Relaxed point defects in CaAl2O4 (P21/m)

Each is one defect in a periodic cell, named by the atoms that it adds and removes. Nearby atoms may have rearranged, and its site needn't be the most stable one. Unless it was free, the lattice is the bulk crystal's, which may come from another functional.

One interstitial Ca atom (Al32Ca17O64, charge +1, atomic moments summing to 0.5 μB), loosely relaxed in r2SCAN:
113
Lattice="-4.1752 7.5231 -6.9069 -4.1752 -7.5231 -6.9069 -11.1189 0 0.0155" pbc="T T T"
Al -16.02 -0.962 -12.912
Al -10.459 -0.945 -12.94
O -17.453 -1.001 -11.721
O -14.558 -0.994 -11.739
O -11.871 -0.952 -11.713
O -9.013 -0.957 -11.745
Ca -13.226 -2.808 -10.855
Ca -7.664 -2.809 -10.86
Ca -13.28 0.9 -10.847
Ca -7.609 0.896 -10.847
Ca -15.995 -0.919 -9.869
Ca -10.434 -0.93 -9.877
Ca -15.997 2.426 -9.788
Ca -10.433 2.766 -9.845
O -14.658 4.711 -9.076
O -6.22 4.713 -9.103
O -14.647 -2.817 -8.967
O -11.781 -2.814 -9.007
O -9.086 -2.814 -8.983
O -6.224 -2.816 -8.995
O -11.782 0.935 -9.003
O -9.08 0.927 -8.979
O -11.764 4.693 -9.007
O -9.102 4.693 -8.986
O -14.629 0.863 -8.904
O -6.244 0.853 -8.932
Al -7.644 -6.563 -7.778
Al -13.203 -2.819 -7.795
Al -7.637 -2.816 -7.782
Al -7.647 0.92 -7.756
Al -13.194 0.952 -7.776
Al -13.205 4.7 -7.807
Al -7.635 4.699 -7.81
Al -4.894 4.685 -7.759
Al -10.439 -6.6 -7.694
Al -10.444 -2.818 -7.69
Al -4.897 -2.805 -7.662
Al -10.439 0.955 -7.681
Al -10.449 4.697 -7.674
Al -4.893 -6.52 -7.622
Al -4.897 0.886 -7.595
O -13.207 -4.709 -7.391
O -10.441 -4.711 -7.417
O -7.657 -4.69 -7.38
O -4.874 -4.677 -7.391
O -7.659 -0.95 -7.36
O -4.875 -0.954 -7.365
O -13.205 -0.934 -7.37
O -10.44 -0.929 -7.403
O -13.22 2.821 -7.406
O -10.432 2.82 -7.413
O -7.648 2.809 -7.405
O -4.879 2.788 -7.426
O -13.224 6.58 -7.427
O -10.43 6.577 -7.429
O -7.648 6.594 -7.422
O -4.878 6.611 -7.45
O -6.262 4.703 -6.472
O -14.593 -6.574 -6.367
O -11.83 -6.618 -6.437
O -9.059 -6.579 -6.384
O -6.276 -6.572 -6.394
O -14.596 -2.817 -6.356
O -11.828 -2.82 -6.421
O -9.059 -2.819 -6.375
O -6.273 -2.821 -6.368
O -9.057 0.937 -6.365
O -11.826 0.969 -6.396
O -14.62 4.698 -6.446
O -11.837 4.7 -6.419
O -9.035 4.699 -6.404
O -14.595 0.933 -6.326
O -6.279 0.932 -6.348
Al -11.841 -4.824 -6.089
Al -14.581 -4.69 -6.104
Al -9.033 -4.699 -6.123
Al -14.578 -0.947 -6.089
Al -9.036 -0.943 -6.112
Al -11.839 -0.836 -6.088
Al -14.594 2.833 -6.126
Al -9.028 2.833 -6.129
Al -14.596 6.569 -6.14
Al -9.025 6.571 -6.137
Al -6.29 -4.697 -5.995
Al -6.29 -0.946 -5.984
Al -11.845 2.847 -6.007
Al -6.283 2.832 -6.023
O -7.71 -4.714 -4.774
O -4.829 -4.714 -4.797
O -13.227 -4.628 -4.788
O -10.425 -4.628 -4.819
O -13.211 -0.977 -4.763
O -10.439 -0.975 -4.797
O -7.714 -0.933 -4.76
O -4.828 -0.934 -4.778
O -13.261 2.842 -4.786
O -10.397 2.833 -4.808
O -7.699 2.841 -4.793
O -4.837 2.85 -4.82
Ca -11.822 -2.851 -4.196
Ca -8.848 -2.83 -3.938
Ca -3.69 -2.829 -3.939
Ca -9.023 0.983 -3.949
Ca -3.513 0.988 -3.942
Ca -6.259 2.841 -2.961
Ca -6.26 -0.916 -2.929
Ca -11.82 2.887 -2.939
Ca -11.821 -0.624 -2.844
O -7.601 0.946 -2.122
O -10.468 1.012 -2.068
O -4.908 0.954 -2.088
O -2.051 1.022 -2.091
Al -9.022 0.926 -0.896

One interstitial Al atom (Al33Ca16O64, charge +3), loosely relaxed in r2SCAN:
113
Lattice="-4.1752 7.5231 -6.9069 -4.1752 -7.5231 -6.9069 -11.1189 0 0.0155" pbc="T T T"
Al -16.006 -0.964 -12.888
Al -10.45 -0.934 -12.909
O -17.429 -0.932 -11.677
O -14.557 -0.928 -11.699
O -11.866 -0.926 -11.684
O -8.999 -0.93 -11.71
Ca -13.219 -2.82 -10.877
Ca -7.648 -2.821 -10.863
Ca -13.162 0.888 -10.829
Ca -7.704 0.889 -10.829
Ca -15.989 -0.947 -9.852
Ca -10.423 -0.93 -9.879
Ca -10.423 2.818 -9.827
Ca -15.989 2.701 -9.698
O -14.656 -2.82 -9.016
O -11.769 -2.821 -9.045
O -9.069 -2.82 -9.021
O -6.213 -2.82 -9.021
O -14.638 0.941 -8.971
O -9.072 0.946 -8.972
O -6.212 0.931 -9.004
O -11.766 0.956 -8.991
O -14.655 4.703 -9.007
O -11.756 4.703 -8.974
O -9.089 4.702 -8.956
O -6.198 4.702 -9.037
Al -13.222 -2.82 -7.881
Al -10.406 -2.82 -7.764
Al -7.615 -2.82 -7.817
Al -7.619 0.934 -7.776
Al -13.203 0.987 -7.798
Al -13.19 4.703 -7.762
Al -7.628 4.703 -7.765
Al -10.419 -6.614 -7.679
Al -4.905 -2.82 -7.7
Al -10.419 0.974 -7.679
Al -4.881 4.703 -7.672
Al -4.885 -6.542 -7.628
Al -4.885 0.902 -7.629
Al -10.438 4.703 -7.641
O -13.211 -4.718 -7.414
O -10.424 -4.712 -7.419
O -7.632 -4.697 -7.401
O -4.873 -4.69 -7.414
O -13.212 -0.923 -7.415
O -10.424 -0.929 -7.42
O -7.632 -0.943 -7.401
O -4.873 -0.95 -7.414
O -13.205 2.822 -7.38
O -10.422 2.821 -7.391
O -7.643 2.802 -7.379
O -4.861 2.795 -7.39
O -13.205 6.584 -7.38
O -10.422 6.585 -7.391
O -7.643 6.604 -7.379
O -4.861 6.611 -7.39
O -11.827 -2.82 -6.547
O -11.817 -6.6 -6.376
O -6.263 -6.56 -6.377
O -14.595 -2.82 -6.431
O -9.036 -2.82 -6.438
O -6.262 -2.82 -6.386
O -6.263 0.92 -6.377
O -11.817 0.961 -6.376
O -14.597 4.703 -6.386
O -11.822 4.703 -6.377
O -9.029 4.703 -6.37
O -6.259 4.703 -6.415
O -14.566 -6.541 -6.336
O -9.071 -6.54 -6.337
O -14.565 0.901 -6.337
O -9.071 0.9 -6.337
Al -11.835 -4.829 -6.196
Al -8.996 -4.659 -6.158
Al -8.996 -0.98 -6.158
Al -11.835 -0.81 -6.196
Al -14.596 -4.652 -6.145
Al -14.595 -0.988 -6.145
Al -14.576 2.821 -6.099
Al -9.02 2.818 -6.11
Al -14.576 6.585 -6.099
Al -9.02 6.588 -6.11
Al -6.279 -4.691 -6.004
Al -6.279 -0.95 -6.004
Al -11.831 2.847 -5.981
Al -6.275 2.817 -6.002
O -7.736 -4.688 -4.773
O -4.78 -4.688 -4.799
O -13.069 -4.322 -4.803
O -10.574 -4.322 -4.818
Al -11.821 -2.821 -4.805
O -13.069 -1.319 -4.804
O -10.574 -1.316 -4.818
O -7.736 -0.952 -4.773
O -4.78 -0.952 -4.799
O -13.253 2.814 -4.77
O -10.382 2.812 -4.792
O -7.691 2.809 -4.777
O -4.823 2.813 -4.803
Ca -8.896 -2.819 -3.879
Ca -3.629 -2.82 -3.884
Ca -8.987 0.994 -3.922
Ca -3.529 0.993 -3.922
Ca -6.247 2.813 -2.972
Ca -6.248 -0.934 -2.92
Ca -11.814 2.831 -2.945
Ca -11.813 -0.818 -2.791
O -10.463 0.942 -2.064
O -7.591 0.927 -2.083
O -4.896 0.935 -2.065
O -2.037 0.952 -2.097
Al -9.028 0.895 -0.89
Al -3.444 0.948 -0.868

One interstitial Al atom (Al33Ca16O64, charge +2, atomic moments summing to 0.6 μB), relaxed in r2SCAN:
113
Lattice="-4.1752 7.5231 -6.9069 -4.1752 -7.5231 -6.9069 -11.1189 0 0.0155" pbc="T T T"
Al -16.007 -0.961 -12.888
Al -10.452 -0.926 -12.89
O -17.422 -0.917 -11.666
O -14.56 -0.921 -11.699
O -11.874 -0.911 -11.67
O -8.996 -0.906 -11.691
Ca -13.216 -2.82 -10.87
Ca -7.649 -2.82 -10.85
Ca -13.191 0.928 -10.843
Ca -7.676 0.93 -10.837
Ca -10.425 -0.914 -9.876
Ca -15.986 -0.931 -9.848
Ca -10.422 2.835 -9.844
Ca -15.989 2.803 -9.707
O -14.654 -2.82 -9.022
O -11.771 -2.82 -9.04
O -9.071 -2.821 -9.022
O -6.213 -2.82 -9.022
O -14.642 0.97 -8.98
O -11.768 0.983 -9.011
O -9.066 0.966 -8.984
O -6.212 0.953 -9.002
O -11.759 4.703 -8.973
O -9.084 4.702 -8.953
O -14.619 4.703 -8.904
O -6.237 4.704 -8.933
Al -13.22 -2.82 -7.876
Al -10.412 -2.82 -7.762
Al -7.62 -2.82 -7.813
Al -7.62 0.942 -7.775
Al -13.204 1 -7.811
Al -10.418 -6.626 -7.698
Al -4.899 -2.82 -7.704
Al -10.418 0.986 -7.698
Al -13.188 4.703 -7.738
Al -7.632 4.703 -7.73
Al -4.886 -6.564 -7.643
Al -4.886 0.924 -7.643
Al -10.435 4.703 -7.644
Al -4.885 4.703 -7.614
O -10.432 -4.718 -7.454
O -10.432 -0.922 -7.454
O -13.204 -4.723 -7.449
O -7.639 -4.698 -7.404
O -4.868 -4.697 -7.423
O -13.203 -0.917 -7.448
O -7.639 -0.942 -7.405
O -4.868 -0.944 -7.423
O -13.206 2.832 -7.362
O -10.417 2.831 -7.394
O -7.642 2.807 -7.359
O -4.866 2.807 -7.365
O -13.206 6.574 -7.362
O -10.417 6.575 -7.394
O -7.642 6.599 -7.359
O -4.866 6.599 -7.365
O -11.824 -2.82 -6.514
O -14.57 -6.551 -6.353
O -11.815 -6.621 -6.412
O -6.262 -6.558 -6.379
O -9.065 -6.55 -6.359
O -14.583 -2.82 -6.44
O -9.048 -2.82 -6.44
O -6.26 -2.82 -6.402
O -14.57 0.91 -6.353
O -9.065 0.91 -6.359
O -6.262 0.918 -6.379
O -11.815 0.981 -6.411
O -11.816 4.703 -6.366
O -9.033 4.703 -6.355
O -14.599 4.703 -6.321
O -6.263 4.703 -6.343
Al -11.834 -4.858 -6.198
Al -9.015 -4.668 -6.157
Al -9.015 -0.972 -6.157
Al -11.834 -0.782 -6.197
Al -14.581 -4.665 -6.15
Al -14.581 -0.975 -6.15
Al -14.576 2.816 -6.081
Al -9.021 2.812 -6.103
Al -14.576 6.59 -6.081
Al -9.021 6.594 -6.103
Al -6.278 -4.689 -6.009
Al -6.278 -0.951 -6.009
Al -11.832 2.844 -5.981
Al -6.276 2.81 -5.984
O -13.125 -4.46 -4.863
O -10.511 -4.467 -4.885
O -13.125 -1.18 -4.863
O -10.511 -1.173 -4.885
O -7.728 -4.675 -4.781
O -4.788 -4.675 -4.808
Al -11.816 -2.821 -4.767
O -7.728 -0.964 -4.781
O -4.788 -0.964 -4.808
O -13.247 2.8 -4.759
O -10.385 2.804 -4.792
O -7.699 2.794 -4.763
O -4.821 2.79 -4.784
Ca -8.946 -2.82 -3.867
Ca -3.577 -2.819 -3.872
Ca -9.016 0.955 -3.936
Ca -3.501 0.953 -3.93
Ca -6.25 2.797 -2.969
Ca -6.247 -0.952 -2.937
Ca -11.811 2.813 -2.941
Ca -11.815 -0.92 -2.8
O -10.467 0.911 -2.073
O -7.593 0.899 -2.105
O -4.891 0.917 -2.077
O -2.037 0.93 -2.095
Al -9.029 0.883 -0.904
Al -3.445 0.941 -0.868

O in place of one Ca atom (Al32Ca15O65, charge +2, atomic moments summing to 1.8 μB), loosely relaxed in r2SCAN:
112
Lattice="-4.1752 7.5231 -6.9069 -4.1752 -7.5231 -6.9069 -11.1189 0 0.0155" pbc="T T T"
Al -16.01 -0.951 -12.919
Al -18.751 -0.869 -12.92
Al -10.465 -0.939 -12.946
O -17.381 -1.056 -11.702
O -9.056 -1.055 -11.749
O -14.554 -0.947 -11.724
O -11.878 -0.941 -11.71
Ca -13.217 -2.819 -10.855
Ca -7.646 -2.799 -10.85
Ca -13.225 0.938 -10.864
O -7.638 0.936 -10.122
Ca -15.996 -0.989 -9.894
Ca -10.431 -0.983 -9.908
Ca -15.994 2.864 -9.892
Ca -10.427 2.857 -9.91
O -8.733 0.948 -9.257
O -6.538 0.93 -9.259
O -14.638 -2.828 -8.996
O -11.78 -2.827 -9.025
O -9.083 -2.816 -9.004
O -6.204 -2.822 -9.014
O -14.715 0.938 -8.958
O -11.708 0.938 -8.979
O -14.64 4.703 -8.994
O -11.78 4.702 -9.026
O -9.083 4.691 -9.002
O -6.204 4.698 -9.014
Al -13.202 -2.842 -7.79
Al -7.631 -2.838 -7.822
Al -13.198 0.938 -7.753
Al -13.201 4.719 -7.791
Al -7.632 4.715 -7.818
Al -10.449 -6.585 -7.693
Al -4.877 -6.585 -7.688
Al -10.447 -2.826 -7.708
Al -4.866 -2.848 -7.687
Al -10.449 4.701 -7.707
Al -4.868 4.724 -7.684
Al -7.626 0.938 -7.629
O -10.412 -0.907 -7.451
Al -10.609 0.938 -7.506
Al -4.724 0.937 -7.519
O -13.209 -4.717 -7.394
O -10.431 -4.705 -7.426
O -7.649 -4.707 -7.415
O -4.864 -4.715 -7.422
O -13.202 -0.932 -7.389
O -7.644 -0.924 -7.426
O -4.87 -0.916 -7.437
O -13.204 2.808 -7.387
O -10.414 2.78 -7.45
O -7.643 2.799 -7.426
O -4.871 2.79 -7.437
O -13.212 6.594 -7.392
O -10.433 6.582 -7.426
O -7.649 6.584 -7.415
O -4.864 6.592 -7.419
O -9.066 0.937 -6.47
O -6.225 0.937 -6.475
O -14.601 -6.583 -6.379
O -11.817 -6.584 -6.395
O -9.045 -6.585 -6.394
O -6.267 -6.585 -6.404
O -14.596 -2.828 -6.393
O -11.807 -2.814 -6.428
O -9.037 -2.819 -6.415
O -6.269 -2.818 -6.431
O -14.599 4.704 -6.392
O -11.809 4.691 -6.432
O -9.04 4.696 -6.415
O -6.272 4.694 -6.431
O -14.539 0.937 -6.305
O -11.889 0.938 -6.305
Al -9.026 -4.708 -6.135
Al -14.564 -0.989 -6.089
Al -9.03 -0.976 -6.136
Al -14.565 2.865 -6.088
Al -9.031 2.852 -6.137
Al -9.029 6.583 -6.136
Al -14.578 -4.776 -6.011
Al -11.83 -4.698 -6.014
Al -6.283 -4.706 -6.036
Al -11.863 -0.987 -5.976
Al -6.263 -0.985 -6.021
Al -11.862 2.865 -5.977
Al -6.264 2.861 -6.022
O -10.378 -4.699 -4.817
O -7.701 -4.705 -4.804
O -13.204 -4.588 -4.796
O -4.877 -4.594 -4.84
O -13.255 -0.986 -4.759
O -10.386 -0.943 -4.836
O -7.692 -0.913 -4.829
O -4.831 -0.939 -4.833
O -10.385 2.82 -4.835
O -7.692 2.787 -4.829
O -4.832 2.813 -4.833
O -13.255 2.862 -4.761
Ca -9.041 -2.828 -3.946
Ca -3.474 -2.848 -3.941
Ca -9.052 0.938 -3.939
Ca -3.462 0.938 -3.93
Ca -6.249 -0.937 -2.968
Ca -6.248 2.809 -2.968
Ca -11.806 -0.931 -2.937
Ca -11.807 2.807 -2.938
O -10.46 0.938 -2.092
O -7.602 0.937 -2.116
O -4.907 0.938 -2.095
O -2.037 0.938 -2.109
Al -9.02 0.937 -0.893
Al -3.46 0.937 -0.901

O in place of one Ca atom (Al32Ca15O65, charge -2), loosely relaxed in r2SCAN:
112
Lattice="-4.1752 7.5231 -6.9069 -4.1752 -7.5231 -6.9069 -11.1189 0 0.0155" pbc="T T T"
Al -18.766 -0.877 -12.931
O -9.061 -1.158 -11.815
O -17.393 -1.054 -11.719
O -11.885 -0.951 -11.72
O -14.564 -0.933 -11.725
Ca -7.653 -2.777 -10.878
Ca -13.237 -2.798 -10.843
Ca -13.193 0.937 -10.845
O -9.045 0.79 -10.223
Ca -10.369 -0.959 -9.935
Ca -16.118 -0.867 -9.875
Ca -16.104 2.748 -9.873
Ca -10.275 2.716 -9.941
O -14.636 -2.815 -9
O -11.778 -2.839 -9.015
O -9.078 -2.822 -8.992
O -6.214 -2.808 -9.028
O -14.602 0.936 -8.978
O -11.753 0.929 -8.978
O -14.636 4.688 -9.005
O -11.778 4.708 -9.016
O -9.071 4.674 -8.99
O -6.211 4.682 -9.029
O -6.135 0.943 -8.936
O -9.054 1.067 -8.754
Al -13.199 -2.846 -7.78
Al -7.627 -2.81 -7.807
Al -13.182 0.937 -7.781
Al -7.515 0.947 -7.78
Al -13.2 4.718 -7.782
Al -7.624 4.681 -7.802
Al -10.453 -6.59 -7.682
Al -4.878 -6.587 -7.689
Al -10.444 -2.809 -7.688
Al -4.864 -2.825 -7.692
Al -4.839 0.939 -7.659
Al -10.45 4.668 -7.698
Al -4.865 4.7 -7.69
Al -10.496 0.938 -7.602
O -4.874 -4.706 -7.453
O -4.873 6.58 -7.46
O -13.206 -4.715 -7.393
O -10.423 -4.703 -7.424
O -7.649 -4.701 -7.418
O -13.187 -0.938 -7.383
O -10.42 -0.932 -7.402
O -7.64 -0.918 -7.397
O -4.853 -0.939 -7.405
O -13.189 2.809 -7.381
O -10.439 2.811 -7.371
O -7.626 2.806 -7.368
O -4.852 2.815 -7.402
O -13.21 6.589 -7.396
O -10.424 6.573 -7.43
O -7.65 6.573 -7.418
O -6.282 -2.8 -6.454
O -6.28 4.681 -6.451
O -14.608 -6.586 -6.413
O -11.819 -6.588 -6.409
O -9.038 -6.589 -6.409
O -6.267 -6.588 -6.428
O -14.578 -2.814 -6.413
O -11.804 -2.818 -6.419
O -9.034 -2.819 -6.396
O -14.581 0.937 -6.359
O -11.836 0.932 -6.353
O -6.234 0.937 -6.354
O -14.58 4.69 -6.413
O -11.811 4.696 -6.419
O -9.041 4.693 -6.394
O -9.048 0.94 -6.338
Al -9.022 -4.708 -6.136
Al -14.57 -0.961 -6.116
Al -9.013 -0.939 -6.119
Al -14.57 2.837 -6.115
Al -9.016 2.818 -6.11
Al -9.031 6.575 -6.138
Al -14.584 -4.773 -6.023
Al -11.841 -4.694 -6.013
Al -6.27 -4.677 -6.046
Al -11.834 -0.964 -5.997
Al -6.261 -0.95 -6.013
Al -11.834 2.841 -5.997
Al -6.262 2.831 -6.005
Al -11.847 6.563 -6.014
Al -6.276 6.552 -6.046
O -4.871 -4.495 -4.901
O -10.381 -4.719 -4.818
O -7.693 -4.711 -4.811
O -13.211 -4.593 -4.811
O -13.247 -0.955 -4.774
O -10.381 -0.958 -4.798
O -7.684 -0.956 -4.785
O -4.819 -0.954 -4.806
O -13.248 2.828 -4.774
O -10.386 2.833 -4.786
O -7.685 2.832 -4.772
O -4.819 2.831 -4.802
Ca -3.474 -2.862 -3.971
Ca -3.479 0.937 -3.958
Ca -9.035 -2.866 -3.935
Ca -9.039 0.938 -3.932
Ca -11.805 -0.963 -2.938
Ca -6.248 -0.969 -2.95
Ca -11.811 2.836 -2.935
Ca -6.25 2.822 -2.944
O -10.468 0.938 -2.112
O -7.6 0.932 -2.111
O -4.904 0.933 -2.098
O -2.044 0.938 -2.131
Al -9.034 0.936 -0.867
Al -3.451 0.936 -0.891

O in place of one Ca atom (Al32Ca15O65, charge -4), loosely relaxed in r2SCAN:
112
Lattice="-4.1752 7.5231 -6.9069 -4.1752 -7.5231 -6.9069 -11.1189 0 0.0155" pbc="T T T"
Al -18.764 -0.879 -12.967
Al -10.506 -0.454 -12.449
O -8.98 -1.117 -11.762
O -12.005 -1.165 -11.696
O -17.384 -1.049 -11.734
O -14.59 -0.958 -11.745
O -10.676 0.762 -11.13
Ca -7.644 -2.766 -10.882
Ca -13.218 -2.827 -10.84
Ca -12.928 0.9 -10.819
Ca -10.234 2.534 -9.966
Ca -16.054 -0.843 -9.902
Ca -16.031 2.76 -9.852
Ca -10.234 -0.842 -9.766
O -14.614 -2.799 -8.992
O -11.762 -2.841 -8.987
O -9.057 -2.83 -8.985
O -6.196 -2.793 -9.038
O -14.591 0.924 -8.95
O -6.13 0.933 -8.964
O -14.622 4.664 -8.991
O -11.771 4.698 -9.01
O -9.046 4.698 -8.987
O -6.198 4.706 -9.021
O -11.787 0.926 -8.823
O -9.087 0.91 -8.804
Al -7.577 0.937 -7.872
Al -4.834 -6.596 -7.75
Al -13.181 -2.838 -7.766
Al -7.614 -2.816 -7.803
Al -13.193 4.707 -7.779
Al -10.423 -6.59 -7.672
Al -10.434 -2.813 -7.674
Al -4.848 -2.821 -7.699
Al -13.189 0.929 -7.726
Al -4.849 0.933 -7.664
Al -10.431 4.635 -7.72
Al -7.588 4.744 -7.743
Al -10.444 0.937 -7.572
Al -4.893 4.754 -7.634
O -4.83 -4.686 -7.486
O -4.765 6.606 -7.508
O -13.181 -4.709 -7.389
O -10.408 -4.705 -7.422
O -7.65 -4.687 -7.446
O -7.631 -0.93 -7.379
O -4.84 -0.943 -7.401
O -13.189 2.802 -7.351
O -10.429 2.791 -7.364
O -7.646 2.775 -7.391
O -4.831 2.798 -7.409
O -13.176 6.589 -7.408
O -10.421 6.574 -7.436
O -7.665 6.61 -7.399
O -13.182 -0.948 -7.345
O -10.425 -0.945 -7.342
O -6.231 -6.499 -6.597
O -6.254 -2.8 -6.462
O -14.583 -6.574 -6.429
O -11.802 -6.584 -6.413
O -9.008 -6.583 -6.393
O -14.568 -2.82 -6.401
O -11.797 -2.826 -6.399
O -9.034 -2.807 -6.405
O -6.236 0.928 -6.375
O -6.264 4.616 -6.443
O -14.569 4.691 -6.402
O -11.802 4.682 -6.429
O -9.053 4.661 -6.419
O -14.58 0.926 -6.34
O -11.82 0.928 -6.269
O -9.062 0.925 -6.255
Al -9.01 -4.696 -6.129
Al -14.566 -0.977 -6.098
Al -9.003 -0.942 -6.095
Al -14.577 2.841 -6.112
Al -9.003 2.802 -6.116
Al -9.037 6.53 -6.141
Al -14.562 -4.767 -6.038
Al -11.821 -4.697 -5.994
Al -6.262 -4.671 -6.03
Al -11.823 -0.961 -5.971
Al -6.258 -0.939 -6.021
Al -11.826 2.828 -5.989
Al -6.267 2.82 -6.034
Al -11.837 6.55 -6.024
O -7.706 -4.552 -4.851
O -4.829 -4.528 -4.902
O -10.372 -4.701 -4.819
O -13.195 -4.607 -4.8
O -13.249 -0.978 -4.752
O -10.371 -0.989 -4.762
O -7.663 -0.967 -4.772
O -4.814 -0.961 -4.803
O -13.25 2.845 -4.763
O -10.383 2.846 -4.774
O -7.681 2.808 -4.768
O -4.812 2.81 -4.803
Ca -3.467 0.939 -3.973
Ca -9.014 -2.872 -3.928
Ca -3.467 -2.892 -3.936
Ca -9.016 0.933 -3.931
Ca -6.233 2.848 -2.953
Ca -11.789 -0.992 -2.927
Ca -6.23 -0.993 -2.939
Ca -11.809 2.848 -2.945
O -2.014 0.935 -2.208
O -7.573 0.943 -2.11
O -4.894 0.941 -2.114
O -10.42 0.97 -2.131
Al -9.002 0.94 -0.868
Al -3.432 0.919 -0.934

O in place of one Ca atom (Al32Ca15O65, charge +1, atomic moments summing to 0.9 μB), loosely relaxed in r2SCAN:
112
Lattice="-4.1752 7.5231 -6.9069 -4.1752 -7.5231 -6.9069 -11.1189 0 0.0155" pbc="T T T"
Al -18.751 -0.862 -12.925
Al -10.452 -0.94 -12.944
O -17.375 -1.058 -11.705
O -9.049 -1.054 -11.745
O -14.552 -0.947 -11.726
O -11.877 -0.946 -11.709
Ca -13.218 -2.816 -10.853
Ca -7.648 -2.787 -10.859
Ca -13.22 0.937 -10.877
O -7.641 0.932 -10.12
Ca -16.002 -0.99 -9.902
Ca -10.41 -0.973 -9.92
Ca -10.408 2.846 -9.922
Ca -16.003 2.867 -9.899
O -6.532 0.929 -9.25
O -8.741 0.95 -9.244
O -14.637 -2.822 -8.996
O -11.777 -2.821 -9.025
O -9.082 -2.811 -9.002
O -6.206 -2.814 -9.018
O -14.713 0.939 -8.964
O -11.712 0.937 -8.982
O -14.638 4.696 -8.996
O -11.776 4.696 -9.028
O -9.082 4.687 -9.002
O -6.207 4.691 -9.017
Al -13.202 -2.85 -7.784
Al -7.63 -2.837 -7.816
Al -13.2 0.938 -7.758
Al -13.199 4.725 -7.786
Al -7.63 4.714 -7.815
Al -10.451 -6.587 -7.682
Al -4.875 -6.585 -7.673
Al -10.447 -2.824 -7.703
Al -4.87 -2.846 -7.684
Al -10.448 4.698 -7.704
Al -4.868 4.723 -7.683
Al -7.628 0.939 -7.634
O -10.411 -0.902 -7.452
Al -10.606 0.938 -7.513
Al -4.727 0.938 -7.524
O -10.41 2.776 -7.451
O -13.209 -4.707 -7.387
O -10.43 -4.699 -7.425
O -7.648 -4.699 -7.411
O -4.867 -4.708 -7.419
O -13.203 -0.928 -7.389
O -7.648 -0.917 -7.423
O -4.871 -0.91 -7.441
O -13.203 2.802 -7.389
O -7.646 2.795 -7.422
O -4.872 2.786 -7.44
O -13.211 6.582 -7.387
O -10.428 6.574 -7.425
O -7.646 6.576 -7.41
O -4.868 6.584 -7.419
O -9.067 0.938 -6.463
O -6.227 0.938 -6.472
O -14.596 -6.585 -6.401
O -11.817 -6.587 -6.408
O -9.041 -6.585 -6.4
O -6.271 -6.584 -6.414
O -14.6 -2.817 -6.394
O -11.807 -2.806 -6.428
O -9.041 -2.813 -6.411
O -6.277 -2.806 -6.439
O -14.599 4.693 -6.394
O -11.805 4.681 -6.432
O -9.038 4.689 -6.411
O -6.274 4.685 -6.435
O -14.542 0.938 -6.306
O -11.886 0.938 -6.308
Al -9.026 -4.706 -6.143
Al -14.567 -0.986 -6.091
Al -9.031 -0.973 -6.133
Al -14.565 2.862 -6.089
Al -9.03 2.85 -6.134
Al -9.026 6.582 -6.142
Al -14.585 -4.785 -6.018
Al -11.835 -4.706 -6.029
Al -6.278 -4.702 -6.036
Al -11.865 -0.987 -5.976
Al -6.266 -0.985 -6.024
Al -11.862 2.864 -5.977
Al -6.265 2.861 -6.022
Al -11.836 6.575 -6.024
O -10.379 -4.7 -4.82
O -7.705 -4.7 -4.802
O -13.204 -4.588 -4.8
O -4.878 -4.59 -4.84
O -13.257 -0.979 -4.759
O -10.389 -0.937 -4.833
O -7.692 -0.911 -4.825
O -4.834 -0.934 -4.832
O -10.387 2.814 -4.832
O -7.691 2.786 -4.823
O -4.834 2.809 -4.832
O -13.254 2.856 -4.759
Ca -3.479 -2.862 -3.951
Ca -9.043 -2.828 -3.945
Ca -9.05 0.937 -3.925
Ca -3.465 0.94 -3.925
Ca -6.252 -0.933 -2.959
Ca -6.247 2.808 -2.958
Ca -11.807 -0.935 -2.927
Ca -11.808 2.811 -2.927
O -10.465 0.938 -2.099
O -7.602 0.937 -2.113
O -4.905 0.937 -2.091
O -2.036 0.937 -2.111
Al -9.028 0.936 -0.87
Al -3.453 0.939 -0.887
